Relaxed point defects in Mn2N (Pbcn)

Each is one defect in a periodic cell, named by the atoms that it adds and removes. Nearby atoms may have rearranged, and its site needn't be the most stable one. Unless it was free, the lattice is the bulk crystal's, which may come from another functional.

As in place of one N atom (AsMn64N31, net moment 0.6 μB), relaxed in r2SCAN:
96
Lattice="-9.2814 5.7556 0.014 -18.5628 0 0 18.5628 -17.2425 9.9266" pbc="T T T"
Mn -17.266 3.723 0.233
Mn -17.245 0.508 0.314
Mn -12.781 0.701 0.422
Mn -8.114 0.713 0.422
Mn -3.471 0.675 0.438
Mn -12.763 3.547 0.444
Mn -8.108 3.545 0.43
Mn -22.026 3.58 0.435
N -2.344 -0.796 1.246
N -6.941 -0.705 1.249
As -18.679 2.082 1.169
N -16.2 -0.803 1.268
N -11.642 -0.715 1.255
N -23.152 2.137 1.271
N -13.932 2.13 1.261
N -9.271 2.13 1.262
Mn -5.825 -2.104 2.04
Mn -1.188 -2.157 2.072
Mn -15.07 -2.144 2.066
Mn -15.072 0.763 2.063
Mn -10.433 0.785 2.069
Mn -5.765 0.778 2.052
Mn -10.558 -1.95 2.252
Mn -19.819 0.478 2.276
Mn -3.478 -3.634 2.926
Mn 1.184 -3.641 2.918
Mn -17.413 -0.768 2.939
Mn -3.523 -0.777 2.943
Mn -8.144 -0.748 2.903
Mn -12.74 -3.643 2.957
Mn -12.813 -0.722 2.953
Mn -8.041 -3.562 3.114
N -6.94 -5.032 3.723
N -2.324 -4.989 3.727
N 2.338 -5.002 3.712
N -18.563 -2.141 3.722
N -13.928 -2.133 3.734
N -4.668 -2.132 3.724
N -11.644 -5.027 3.808
N -9.287 -2.082 3.799
Mn -5.788 -6.444 4.544
Mn 3.48 -6.435 4.535
Mn -5.802 -3.563 4.55
Mn -1.163 -3.561 4.543
Mn -10.436 -6.478 4.59
Mn -1.145 -6.383 4.574
Mn -15.089 -3.559 4.556
Mn -10.453 -3.559 4.568
Mn -8.098 -7.943 5.385
Mn -3.466 -7.933 5.401
Mn 1.16 -7.935 5.448
Mn 5.801 -7.94 5.394
Mn -12.802 -5.071 5.437
Mn -8.137 -5.06 5.412
Mn -3.49 -5.063 5.41
Mn 1.162 -5.059 5.392
N -4.629 -9.359 6.23
N 0.003 -9.369 6.238
N 4.631 -9.368 6.203
N 9.31 -9.376 6.198
N -11.622 -6.481 6.243
N -6.972 -6.49 6.219
N -2.332 -6.487 6.234
N 2.318 -6.483 6.217
Mn -10.454 -7.867 6.92
Mn -5.768 -10.749 6.986
Mn -1.151 -10.729 7.014
Mn 3.497 -10.745 6.997
Mn 8.138 -10.721 7.003
Mn -5.816 -7.852 7.022
Mn -1.184 -7.853 7.032
Mn 3.461 -7.86 7.012
Mn -3.485 -12.262 7.897
Mn 10.433 -12.284 7.87
Mn 1.148 -12.186 7.858
Mn 5.796 -12.247 7.89
Mn -8.107 -9.389 7.891
Mn -3.457 -9.369 7.901
Mn 1.18 -9.362 7.901
Mn 5.759 -9.401 7.856
N 0.001 -13.558 8.584
N -6.904 -10.762 8.636
N 4.644 -13.617 8.671
N 9.265 -13.622 8.685
N 13.916 -13.635 8.667
N -2.308 -10.742 8.687
N 2.347 -10.725 8.671
N 6.952 -10.746 8.665
Mn -1.383 -14.838 9.15
Mn 12.771 -15.055 9.51
Mn 3.479 -15.036 9.492
Mn 8.109 -15.045 9.504
Mn -5.752 -12.187 9.496
Mn -1.135 -12.144 9.531
Mn 3.531 -12.133 9.489
Mn 8.179 -12.117 9.53
